Relaxed point defects in LaRuSi3 (I4mm)

Each is one defect in a periodic cell, named by the atoms that it adds and removes. Nearby atoms may have rearranged, and its site needn't be the most stable one. Unless it was free, the lattice is the bulk crystal's, which may come from another functional.

One La vacancy (La9Ru10Si30), relaxed in LDA:
49
Lattice="-8.4037 4.2018 0 -4.2018 -8.4037 0 -8.4037 -4.2018 9.8555" pbc="T T T"
Ru -10.508 -6.29 1.538
Ru -6.304 -6.307 1.54
Ru -10.51 -2.111 1.537
Ru -6.308 -2.104 1.535
Ru -2.098 -2.098 1.537
Si -6.285 -8.404 2.566
Si -12.607 -6.283 2.564
Si -8.407 -6.306 2.573
Si -10.526 -4.201 2.577
Si -6.285 -4.206 2.575
Si -12.608 -2.116 2.565
Si -8.41 -2.099 2.574
Si -4.201 -2.088 2.568
Si -10.502 -0.003 2.564
Si -6.315 0.006 2.565
Si -8.396 -8.405 4.118
Si -12.605 -4.201 4.142
Si -8.413 -4.203 4.145
Si -12.606 -0.015 4.119
Si -8.402 0.01 4.115
La -14.708 -6.302 4.928
La -10.508 -6.305 4.934
La -14.708 -2.103 4.931
La -10.503 -2.105 4.934
La -6.304 -2.105 4.926
Ru -12.606 -8.408 6.453
Ru -8.412 -8.401 6.454
Ru -12.604 -4.2 6.467
Ru -8.4 -4.205 6.47
Ru -12.602 0 6.455
Si -12.596 -10.51 7.532
Si -14.704 -8.404 7.504
Si -10.509 -8.4 7.502
Si -16.805 -6.302 7.499
Si -12.604 -6.305 7.503
Si -8.414 -6.301 7.537
Si -14.714 -4.198 7.5
Si -10.498 -4.192 7.537
Si -12.609 -2.098 7.504
Si -14.706 -0.007 7.529
Si -14.614 -10.584 9.069
Si -18.978 -6.39 9.064
Si -14.704 -6.304 9.051
Si -10.431 -6.217 9.069
Si -14.794 -2.031 9.066
La -16.805 -8.423 9.849
La -12.588 -8.407 9.845
La -16.824 -4.205 9.844
La -12.608 -4.187 9.849

One Ru vacancy (La10Ru9Si30), relaxed in LDA:
49
Lattice="-8.4037 4.2018 0 -4.2018 -8.4037 0 -8.4037 -4.2018 9.8555" pbc="T T T"
La -4.2 -8.394 0.001
La -4.199 -0.002 0.071
Ru -10.493 -6.312 1.526
Ru -6.308 -6.295 1.523
Ru -10.493 -2.089 1.515
Ru -6.307 -2.1 1.528
Ru -2.113 -2.112 1.524
Si -6.264 -8.405 2.558
Si -12.606 -6.296 2.552
Si -8.402 -6.281 2.59
Si -10.508 -4.197 2.551
Si -6.294 -4.197 2.578
Si -12.601 -2.102 2.553
Si -8.404 -2.116 2.58
Si -4.21 -2.121 2.586
Si -10.501 -0.001 2.586
Si -6.335 -0.003 2.588
Si -12.603 -4.198 4.002
Si -8.419 -8.395 4.133
Si -8.391 -4.214 4.136
Si -12.589 0.018 4.138
Si -8.408 -0.017 4.139
La -14.695 -6.299 4.917
La -10.512 -6.295 4.92
La -6.296 -6.303 4.916
La -10.507 -2.108 4.917
La -6.304 -2.105 4.933
Ru -12.597 -8.324 6.469
Ru -16.729 -4.209 6.465
Ru -8.478 -4.193 6.469
Ru -12.613 -0.079 6.47
Si -12.612 -10.468 7.475
Si -14.706 -8.399 7.508
Si -10.467 -8.396 7.471
Si -16.79 -6.339 7.468
Si -8.396 -6.3 7.51
Si -12.614 -6.183 7.497
Si -14.584 -4.208 7.485
Si -10.614 -4.2 7.503
Si -12.623 -2.22 7.492
Si -14.745 -0.013 7.48
Si -14.726 -10.507 9.05
Si -18.908 -6.3 9.02
Si -14.691 -6.3 9.051
Si -10.507 -6.288 9.051
Si -14.704 -2.118 9.055
La -16.819 -8.404 9.841
La -12.599 -8.403 9.84
La -16.803 -4.207 9.84

One Si vacancy (La10Ru10Si29), relaxed in LDA:
49
Lattice="-8.4037 4.2018 0 -4.2018 -8.4037 0 -8.4037 -4.2018 9.8555" pbc="T T T"
La -12.606 -4.201 0.05
Ru -6.308 -2.099 1.526
Ru -10.531 -6.292 1.553
Ru -6.288 -6.309 1.55
Ru -10.519 -2.123 1.557
Ru -2.097 -2.079 1.552
Si -6.51 -8.393 2.544
Si -12.603 -1.894 2.546
Si -8.418 1.891 2.543
Si -8.408 -6.301 2.575
Si -10.301 -4.211 2.551
Si -6.264 -4.19 2.57
Si -8.398 -2.15 2.574
Si -4.216 -2.054 2.571
Si -10.507 0 2.576
Si -6.351 -0.008 2.572
Si -8.42 -8.384 4.137
Si -8.398 -4.219 4.147
Si -12.593 0.012 4.136
Si -8.425 -0.014 4.138
La -14.698 -2.102 4.949
La -6.309 -2.102 4.921
La -14.71 -6.29 4.95
La -10.518 -6.303 4.95
La -10.509 -2.113 4.953
Ru -12.614 -8.41 6.471
Ru -8.412 -8.396 6.472
Ru -12.606 -4.2 6.486
Ru -8.401 -4.208 6.48
Ru -12.609 0.006 6.469
Si -12.6 -10.51 7.525
Si -14.711 -8.411 7.517
Si -10.513 -8.409 7.514
Si -16.83 -6.299 7.511
Si -12.602 -6.299 7.504
Si -8.408 -6.301 7.534
Si -14.71 -4.188 7.504
Si -10.506 -4.199 7.519
Si -12.61 -2.099 7.506
Si -14.708 0.004 7.529
Si -14.707 -6.305 9.049
Si -14.7 -10.505 9.069
Si -18.914 -6.314 9.076
Si -10.504 -6.288 9.07
Si -14.72 -2.104 9.073
La -16.789 -8.416 9.838
La -12.596 -8.377 9.839
La -16.822 -4.23 9.838
La -12.634 -4.193 9.832
